Relaxed structures: LiAgIn2Se4

Biaxial strain was applied to LiAgIn2Se4 in the (100) plane. Positive strain is tensile. The atoms and the rest of the lattice relaxed, so that the only stress is the imposed one.

LiAgIn2Se4 (I-4), -1% biaxial strain in the (100) plane, relaxed in HSE06:
{"group": "C2", "cell": {"a": 8.624, "b": 11.666, "c": 6.03, "beta": 134.33}, "sites": [["Ag", "2b", 0, 0.2489, 0.5], ["In", "2a", 0, 0.4992, 0], ["In", "2b", 0, 0.7508, 0.5], ["Li", "2a", 0, 0.0012, 0], ["Se", "4c", 0.2424, 0.8789, 0.9916], ["Se", "4c", 0.2459, 0.621, 0.5037]]}

LiAgIn2Se4 (I-4), -1% biaxial strain in the (100) plane, relaxed in PBEsol:
{"group": "C2", "cell": {"a": 8.516, "b": 11.626, "c": 5.953, "beta": 134.28}, "sites": [["Ag", "2b", 0, 0.2489, 0.5], ["In", "2a", 0, 0.4991, 0], ["In", "2b", 0, 0.7509, 0.5], ["Li", "2a", 0, 0.0013, 0], ["Se", "4c", 0.2442, 0.878, 0.0004], ["Se", "4c", 0.2476, 0.1218, 0.4916]]}

LiAgIn2Se4 (I-4), -1% biaxial strain in the (100) plane, relaxed in r2SCAN:
{"group": "C2", "cell": {"a": 8.608, "b": 11.663, "c": 6.018, "beta": 134.31}, "sites": [["Ag", "2b", 0, 0.2489, 0.5], ["In", "2a", 0, 0.4991, 0], ["In", "2b", 0, 0.7508, 0.5], ["Li", "2a", 0, 0.0013, 0], ["Se", "4c", 0.2428, 0.8787, 0.9939], ["Se", "4c", 0.2478, 0.6212, 0.505]]}

LiAgIn2Se4 (I-4), +1% biaxial strain in the (100) plane, relaxed in HSE06:
{"group": "C2", "cell": {"a": 8.599, "b": 11.901, "c": 6.011, "beta": 134.32}, "sites": [["Ag", "2b", 0, 0.7511, 0.5], ["In", "2a", 0, 0.5007, 0], ["In", "2b", 0, 0.2492, 0.5], ["Li", "2a", 0, 0.9989, 0], ["Se", "4c", 0.2429, 0.1215, 0.9912], ["Se", "4c", 0.2451, 0.3786, 0.5025]]}

LiAgIn2Se4 (I-4), +1% biaxial strain in the (100) plane, relaxed in PBEsol:
{"group": "C2", "cell": {"a": 8.483, "b": 11.86, "c": 5.928, "beta": 134.28}, "sites": [["Ag", "2b", 0, 0.7512, 0.5], ["In", "2a", 0, 0.5007, 0], ["In", "2b", 0, 0.2491, 0.5], ["Li", "2a", 0, 0.9988, 0], ["Se", "4c", 0.2449, 0.1224, 0.0006], ["Se", "4c", 0.248, 0.8777, 0.4924]]}

LiAgIn2Se4 (I-4), +1% biaxial strain in the (100) plane, relaxed in r2SCAN:
{"group": "C2", "cell": {"a": 8.578, "b": 11.899, "c": 5.995, "beta": 134.3}, "sites": [["Ag", "2b", 0, 0.7511, 0.5], ["In", "2a", 0, 0.5008, 0], ["In", "2b", 0, 0.2492, 0.5], ["Li", "2a", 0, 0.9988, 0], ["Se", "4c", 0.2434, 0.1217, 0.9939], ["Se", "4c", 0.2472, 0.3783, 0.5041]]}

LiAgIn2Se4 (I-4), +2% biaxial strain in the (100) plane, relaxed in HSE06:
{"group": "C2", "cell": {"a": 8.584, "b": 12.019, "c": 5.93, "beta": 133.64}, "sites": [["Ag", "2b", 0, 0.7521, 0.5], ["In", "2a", 0, 0.5013, 0], ["In", "2b", 0, 0.2485, 0.5], ["Li", "2a", 0, 0.9979, 0], ["Se", "4c", 0.2433, 0.3784, 0.5006], ["Se", "4c", 0.2434, 0.1217, 0.9928]]}

LiAgIn2Se4 (I-4), +2% biaxial strain in the (100) plane, relaxed in PBEsol:
{"group": "C2", "cell": {"a": 8.464, "b": 11.978, "c": 5.842, "beta": 133.56}, "sites": [["Ag", "2b", 0, 0.7523, 0.5], ["In", "2a", 0, 0.5013, 0], ["In", "2b", 0, 0.2482, 0.5], ["Li", "2a", 0, 0.9978, 0], ["Se", "4c", 0.2454, 0.1227, 0.0029], ["Se", "4c", 0.25, 0.3775, 0.5057]]}

LiAgIn2Se4 (I-4), +2% biaxial strain in the (100) plane, relaxed in r2SCAN:
{"group": "C2", "cell": {"a": 8.561, "b": 12.017, "c": 5.909, "beta": 133.6}, "sites": [["Ag", "2b", 0, 0.7522, 0.5], ["In", "2a", 0, 0.5014, 0], ["In", "2b", 0, 0.2484, 0.5], ["Li", "2a", 0, 0.9978, 0], ["Se", "4c", 0.2437, 0.1219, 0.9956], ["Se", "4c", 0.2453, 0.3782, 0.5023]]}

LiAgIn2Se4 (I-4), +2% biaxial strain in the (100) plane, other dimensions held, relaxed in HSE06:
{"group": "C2", "cell": {"a": 8.7, "b": 12.019, "c": 6.091, "beta": 134.43}, "sites": [["Ag", "2b", 0, 0.2491, 0.5], ["In", "2a", 0, 0.4994, 0], ["In", "2b", 0, 0.7506, 0.5], ["Li", "2a", 0, 0.0008, 0], ["Se", "4c", 0.242, 0.6222, 0.9862], ["Se", "4c", 0.2445, 0.8778, 0.5001]]}

LiAgIn2Se4 (I-4), +2% biaxial strain in the (100) plane, other dimensions held, relaxed in PBEsol:
{"group": "C2", "cell": {"a": 8.589, "b": 11.978, "c": 6.013, "beta": 134.43}, "sites": [["Ag", "2b", 0, 0.249, 0.5], ["In", "2a", 0, 0.4995, 0], ["In", "2b", 0, 0.7507, 0.5], ["Li", "2a", 0, 0.0009, 0], ["Se", "4c", 0.2469, 0.8767, 0.4949], ["Se", "4c", 0.2492, 0.6233, 0.9957]]}

LiAgIn2Se4 (I-4), +2% biaxial strain in the (100) plane, other dimensions held, relaxed in r2SCAN:
{"group": "C2", "cell": {"a": 8.683, "b": 12.017, "c": 6.079, "beta": 134.43}, "sites": [["Ag", "2b", 0, 0.2491, 0.5], ["In", "2a", 0, 0.4994, 0], ["In", "2b", 0, 0.7506, 0.5], ["Li", "2a", 0, 0.0009, 0], ["Se", "4c", 0.2442, 0.6225, 0.989], ["Se", "4c", 0.2451, 0.8775, 0.4984]]}
